Relaxed surfaces of PbTe (Fm-3m)

Miller indices refer to the conventional cell with roughly a = 6.5 Å. A slab's termination, or an adsorbate's site, needn't be the most stable one. Unless it was free, the lattice is the bulk crystal's, which may come from another functional.

A (100) slab (3 Pb and 3 Te atoms), relaxed in r2SCAN+rVV10:
6
Lattice="4.5901 0 0 0 4.5901 0 0 0 20.9115" pbc="T T F"
Te 0 0 7.256
Pb 2.295 2.295 7.37
Pb 0 0 10.456
Te 2.295 2.295 10.456
Pb 2.295 2.295 13.541
Te 0 0 13.656

A (100) slab with H added as an adsorbate (1 H, 6 Pb and 6 Te atoms, net moment 0.8 μB), relaxed in r2SCAN+rVV10 with the first 8 atoms held:
13
Lattice="4.5901 4.5901 0 -4.5901 4.5901 0 0 0 20.9115" pbc="T T F"
Te 0 0 6.006
Te 0 4.59 6.006
Pb -2.295 2.295 6.12
Pb 2.295 2.295 6.12
Pb 0 0 9.206
Te -2.295 2.295 9.206
Te 2.295 2.295 9.206
Pb 0 4.59 9.206
Pb -2.296 6.829 12.31
Te -0.015 4.56 12.47
Te 0.014 9.151 12.47
Pb 2.295 6.775 12.747
H 2.295 6.81 14.6

A (100) slab with H added as an adsorbate (1 H, 6 Pb and 6 Te atoms, net moment 1 μB), relaxed in r2SCAN+rVV10 with the first 8 atoms held:
13
Lattice="4.5901 4.5901 0 -4.5901 4.5901 0 0 0 20.9115" pbc="T T F"
Te 0 0 6.006
Te 0 4.59 6.006
Pb -2.295 2.295 6.12
Pb 2.295 2.295 6.12
Pb 0 0 9.206
Te -2.295 2.295 9.206
Te 2.295 2.295 9.206
Pb 0 4.59 9.206
H 2.287 6.888 11.124
Pb -2.175 6.889 12.342
Te -4.545 4.599 12.467
Te 0.048 4.587 12.468
Pb -2.021 2.302 13.114

A (100) slab with H added as an adsorbate (1 H, 6 Pb and 6 Te atoms, net moment 0.3 μB), relaxed in r2SCAN+rVV10 with the first 8 atoms held:
13
Lattice="4.5901 4.5901 0 -4.5901 4.5901 0 0 0 20.9115" pbc="T T F"
Te 0 0 6.006
Te 0 4.59 6.006
Pb -2.295 2.295 6.12
Pb 2.295 2.295 6.12
Pb 0 0 9.206
Te -2.295 2.295 9.206
Te 2.295 2.295 9.206
Pb 0 4.59 9.206
Pb -2.128 2.465 12.36
Pb 2.547 2.648 12.358
Te 0.083 4.687 12.449
Te 0.137 0.137 12.723
H 1.368 1.382 13.514

A (100) slab with H added as an adsorbate (1 H, 6 Pb and 6 Te atoms, net moment 1 μB), relaxed in r2SCAN+rVV10 with the first 8 atoms held:
13
Lattice="4.5901 4.5901 0 -4.5901 4.5901 0 0 0 20.9115" pbc="T T F"
Te 0 0 6.006
Te 0 4.59 6.006
Pb -2.295 2.295 6.12
Pb 2.295 2.295 6.12
Pb 0 0 9.206
Te -2.295 2.295 9.206
Te 2.295 2.295 9.206
Pb 0 4.59 9.206
Pb 2.021 2.428 12.382
Pb 1.974 7.121 12.399
Te -0.186 4.698 12.493
Te 4.272 4.769 12.824
H 3.998 4.916 14.493

A (100) slab (6 Pb and 6 Te atoms), relaxed in r2SCAN+rVV10 with the first 8 atoms held:
12
Lattice="4.5901 4.5901 0 -4.5901 4.5901 0 0 0 20.9115" pbc="T T F"
Te 0 0 6.006
Te 0 4.59 6.006
Pb -2.295 2.295 6.12
Pb 2.295 2.295 6.12
Pb 0 0 9.206
Te -2.295 2.295 9.206
Te 2.295 2.295 9.206
Pb 0 4.59 9.206
Pb 2.295 6.818 12.341
Pb -2.296 6.858 12.34
Te -4.585 4.586 12.442
Te -0.006 4.585 12.442
